Relaxed structures: In0.5Ga0.5As/In0.25Al0.75As0.875Sb0.125 on InP(001)

Each layer is strained to the substrate's lattice, and an alloy is one quasirandom cell.

A superlattice of the two layers (Al18As45Ga12In18Sb3), relaxed in r2SCAN:
96
Lattice="8.3226 0 0 0 8.3226 0 0 0 34.8505" pbc="T T T"
In 0.005 0.015 0.642
Ga 0.005 4.148 0.585
Ga 4.165 0.1 0.688
Ga 4.164 4.062 0.693
As 2.06 4.112 1.986
As 6.267 4.212 2.019
As 2.182 0.05 2.108
As 6.149 8.261 2.136
Ga 6.205 6.199 3.515
In 6.236 2.115 3.613
In 2.118 6.203 3.561
In 2.098 2.124 3.666
As 8.205 6.24 4.952
As 4.281 6.134 5.069
As 8.314 2.076 5.167
As 4.182 2.193 5.233
Ga 4.212 4.211 6.617
In 8.283 4.222 6.626
In 4.206 8.279 6.613
In 8.274 8.255 6.63
As 2.194 4.276 8.027
As 2.082 8.209 8.139
As 6.136 4.174 8.15
As 6.235 0.001 8.262
In 2.115 2.115 9.542
Ga 2.124 6.206 9.538
Ga 6.202 2.12 9.566
Ga 6.208 6.215 9.553
As 0.001 6.135 10.845
As 8.216 2.194 10.963
As 4.169 6.246 10.959
As 4.265 2.074 11.075
Ga 4.195 4.205 12.36
Ga 8.276 4.21 12.367
Ga 4.208 8.276 12.4
In 8.281 8.284 12.356
As 2.087 4.186 13.646
As 6.219 4.279 13.795
As 2.171 8.302 13.754
As 6.157 8.201 13.906
In 2.126 2.117 15.229
In 6.194 2.113 15.294
In 2.108 6.206 15.31
Ga 6.2 6.202 15.354
As 0.027 2.184 16.753
As 8.234 6.143 16.77
As 4.127 2.087 16.899
As 4.236 6.228 16.876
In 0.005 0.025 18.216
Al 4.155 0.006 18.23
Al 0.009 4.135 18.206
Al 4.148 4.152 18.236
As 6.243 4.03 19.529
As 2.077 4.157 19.634
As 2.179 0.006 19.716
As 6.139 0.118 19.654
Al 2.043 6.228 21.022
In 6.266 6.194 20.99
Al 2.121 2.098 21.085
Al 6.204 2.12 21.076
As 8.313 2.105 22.363
As 0.08 6.222 22.453
As 4.179 2.122 22.556
Sb 4.089 6.221 22.661
In 8.252 0.025 23.952
Al 4.258 0.132 24.036
In 0.015 4.138 24.035
Al 4.162 4.047 24.121
As 6.157 4.143 25.55
Sb 2.152 0.017 25.583
As 6.172 0.018 25.573
As 2.178 4.133 25.565
Al 6.204 2.098 26.942
Al 6.19 6.222 26.926
Al 2.105 2.189 27.026
Al 2.122 6.124 27.011
As 8.305 2.201 28.244
As 8.299 6.126 28.274
As 4.163 2.09 28.391
As 4.177 6.231 28.419
In 0.019 0.031 29.705
Al 8.307 4.13 29.739
Al 4.142 0.018 29.78
Al 4.166 4.143 29.774
As 6.245 4.043 31.091
As 2.07 4.131 31.135
As 6.166 0.118 31.165
As 2.151 0.02 31.254
Al 2.014 6.204 32.51
In 6.303 6.22 32.535
Al 2.099 2.112 32.628
Al 6.221 2.107 32.613
As 8.31 2.163 33.955
As 0.105 6.16 34.022
As 4.175 2.094 34.052
Sb 4.069 6.234 34.118
